Relaxed structures: Pm-3m RbGeI3(110) on P63/mmc WSe2(0001)

2 cells of RbGeI3(110) on 10 of WSe2(0001), with [001] along [1-100]; the film is strained by +0.1% and −1.9% in the plane and +0.5% along its normal. The learned potential PET-MAD placed the film on the substrate, for up to three pairs of terminations. DFT then relaxed up to 6 Å on each side of the interface, with the rest of the substrate held and the rest of the film rigid, and the same atoms of each slab alone.

The interface (12 Ge, 36 I, 12 Rb, 80 Se and 40 W atoms), relaxed in r2SCAN+rVV10:
180
Lattice="0 5.7146 0 -16.4966 0 0 0 0 64" pbc="T T F"
Se -14.841 0.946 6.818
Se -11.541 0.946 6.818
Se -8.242 0.946 6.818
Se -4.942 0.946 6.818
Se -1.643 0.946 6.818
Se -16.49 3.803 6.818
Se -13.191 3.803 6.818
Se -9.892 3.803 6.818
Se -6.592 3.803 6.818
Se -3.293 3.803 6.818
W -16.493 1.898 8.482
W -13.194 1.898 8.482
W -9.894 1.898 8.482
W -6.595 1.898 8.482
W -3.296 1.898 8.482
W -14.843 4.755 8.482
W -11.544 4.755 8.482
W -8.245 4.755 8.482
W -4.945 4.755 8.482
W -1.646 4.755 8.482
Se -14.843 0.945 10.142
Se -11.544 0.945 10.142
Se -8.245 0.945 10.142
Se -4.945 0.945 10.142
Se -1.646 0.945 10.142
Se -16.493 3.803 10.142
Se -13.193 3.803 10.142
Se -9.894 3.803 10.142
Se -6.595 3.803 10.142
Se -3.296 3.803 10.142
Se -13.197 1.905 13.458
Se -9.898 1.905 13.458
Se -6.599 1.905 13.458
Se -3.299 1.905 13.458
Se 0 1.905 13.458
Se -14.847 4.762 13.458
Se -11.548 4.762 13.458
Se -8.248 4.762 13.458
Se -4.949 4.762 13.458
Se -1.65 4.762 13.458
W -14.847 0.952 15.124
W -11.548 0.952 15.124
W -8.248 0.952 15.124
W -4.949 0.952 15.124
W -1.65 0.952 15.124
W -13.197 3.81 15.124
W -9.898 3.81 15.124
W -6.599 3.81 15.124
W -3.299 3.81 15.124
W 0 3.81 15.124
Se -13.197 1.905 16.79
Se -9.898 1.905 16.79
Se -6.599 1.905 16.79
Se -3.299 1.905 16.79
Se 0 1.905 16.79
Se -14.847 4.762 16.79
Se -11.548 4.762 16.79
Se -8.248 4.762 16.79
Se -4.949 4.762 16.79
Se -1.65 4.762 16.79
Se -14.847 0.952 20
Se -11.548 0.952 20
Se -8.248 0.952 20
Se -4.949 0.952 20
Se -1.65 0.952 20
Se -13.197 3.81 20
Se -9.898 3.81 20
Se -6.599 3.81 20
Se -3.299 3.81 20
Se 0 3.81 20
W -13.197 1.905 21.666
W -9.898 1.905 21.666
W -6.599 1.905 21.666
W -3.299 1.905 21.666
W 0 1.905 21.666
W -14.847 4.762 21.666
W -11.548 4.762 21.666
W -8.248 4.762 21.666
W -4.949 4.762 21.666
W -1.65 4.762 21.666
Se -14.847 0.952 23.332
Se -11.548 0.952 23.332
Se -8.248 0.952 23.332
Se -4.949 0.952 23.332
Se -1.65 0.952 23.332
Se -13.197 3.81 23.332
Se -9.898 3.81 23.332
Se -6.599 3.81 23.332
Se -3.299 3.81 23.332
Se 0 3.81 23.332
Se -16.483 1.908 26.617
Se -13.182 1.904 26.62
Se -9.884 1.897 26.619
Se -6.585 1.897 26.62
Se -3.286 1.905 26.622
Se -14.829 4.766 26.617
Se -11.534 4.761 26.618
Se -8.235 4.758 26.617
Se -4.933 4.761 26.619
Se -1.641 4.766 26.617
W -11.534 0.949 28.288
W -8.235 0.947 28.29
W -4.933 0.949 28.288
W -14.832 0.956 28.286
W -1.637 0.954 28.287
W -16.484 3.819 28.278
W -13.18 3.808 28.285
W -9.887 3.803 28.281
W -6.582 3.805 28.28
W -3.286 3.808 28.289
Se -16.484 1.924 29.937
Se -8.236 4.745 29.938
Se -14.829 4.761 29.945
Se -13.183 1.904 29.956
Se -9.886 1.902 29.954
Se -6.581 1.904 29.95
Se -3.284 1.903 29.958
Se -11.531 4.76 29.955
Se -4.937 4.759 29.956
Se -1.638 4.763 29.952
I -16.302 0.337 33.232
I -8.041 0.621 33.237
I -11.073 3.285 34.167
I -2.828 3.389 34.182
Ge -2.225 0.411 34.414
Ge -10.466 0.555 34.411
Rb -15.055 3.237 35.149
Rb -6.803 3.437 35.151
I -13.309 0.43 36.728
I -5.06 0.535 36.732
I -9.389 0.494 36.98
I -1.139 0.478 36.979
Ge -15.259 0.485 38.872
Ge -7.011 0.485 38.872
I -15.259 3.342 38.872
Rb -11.135 3.342 38.872
I -7.011 3.342 38.872
Rb -2.887 3.342 38.872
I -13.197 0.485 40.942
I -9.073 0.485 40.942
I -4.949 0.485 40.942
I -0.825 0.485 40.942
Ge -11.135 0.485 43.012
Ge -2.887 0.485 43.012
Rb -15.259 3.342 43.012
I -11.135 3.342 43.012
Rb -7.011 3.342 43.012
I -2.887 3.342 43.012
I -13.197 0.485 45.082
I -9.073 0.485 45.082
I -4.949 0.485 45.082
I -0.825 0.485 45.082
Ge -15.259 0.485 47.152
Ge -7.011 0.485 47.152
I -15.259 3.342 47.152
Rb -11.135 3.342 47.152
I -7.011 3.342 47.152
Rb -2.887 3.342 47.152
I -13.197 0.485 49.222
I -9.073 0.485 49.222
I -4.949 0.485 49.222
I -0.825 0.485 49.222
Ge -11.135 0.485 51.292
Ge -2.887 0.485 51.292
Rb -15.259 3.342 51.292
I -11.135 3.342 51.292
Rb -7.011 3.342 51.292
I -2.887 3.342 51.292
I -13.501 0.487 53.187
I -5.252 0.487 53.187
I -9.252 0.485 53.484
I -1.004 0.485 53.484
Rb -11.17 3.344 55.017
Rb -2.922 3.344 55.017
Ge -14.692 0.506 55.699
Ge -6.443 0.506 55.699
I -15.246 3.331 55.68
I -6.998 3.331 55.68
I -12.401 0.494 57.152
I -4.152 0.494 57.152

The strained slab of Pm-3m RbGeI3(110) alone (12 Ge, 36 I and 12 Rb atoms), relaxed in r2SCAN+rVV10:
60
Lattice="0 5.7146 0 -16.4966 0 0 0 0 38.4" pbc="T T F"
I -8.262 0.491 7.152
I -0.009 0.503 7.151
I -2.808 3.339 8.55
Ge -10.55 0.487 8.587
Ge -2.298 0.493 8.585
I -11.061 3.342 8.551
Rb -7.042 3.345 9.249
Rb -15.289 3.351 9.249
I -13.371 0.486 10.791
I -5.123 0.485 10.79
I -9.365 0.484 11.087
I -1.116 0.487 11.087
Ge -15.235 0.485 12.987
Ge -6.987 0.485 12.987
I -15.235 3.342 12.987
Rb -11.111 3.342 12.987
I -6.987 3.342 12.987
Rb -2.863 3.342 12.987
I -13.173 0.485 15.057
I -9.049 0.485 15.057
I -4.925 0.485 15.057
I -0.801 0.485 15.057
Ge -11.111 0.485 17.127
Ge -2.863 0.485 17.127
Rb -15.235 3.342 17.127
I -11.111 3.342 17.127
Rb -6.987 3.342 17.127
I -2.863 3.342 17.127
I -13.173 0.485 19.197
I -9.049 0.485 19.197
I -4.925 0.485 19.197
I -0.801 0.485 19.197
Ge -15.235 0.485 21.267
Ge -6.987 0.485 21.267
I -15.235 3.342 21.267
Rb -11.111 3.342 21.267
I -6.987 3.342 21.267
Rb -2.863 3.342 21.267
I -13.173 0.485 23.337
I -9.049 0.485 23.337
I -4.925 0.485 23.337
I -0.801 0.485 23.337
Ge -11.111 0.485 25.407
Ge -2.863 0.485 25.407
Rb -15.235 3.342 25.407
I -11.111 3.342 25.407
Rb -6.987 3.342 25.407
I -2.863 3.342 25.407
I -13.476 0.487 27.301
I -5.228 0.487 27.301
I -9.228 0.485 27.599
I -0.98 0.485 27.599
Rb -11.146 3.344 29.132
Rb -2.898 3.344 29.132
Ge -14.668 0.506 29.814
Ge -6.419 0.506 29.814
I -15.222 3.331 29.795
I -6.974 3.331 29.795
I -12.377 0.494 31.267
I -4.128 0.494 31.267
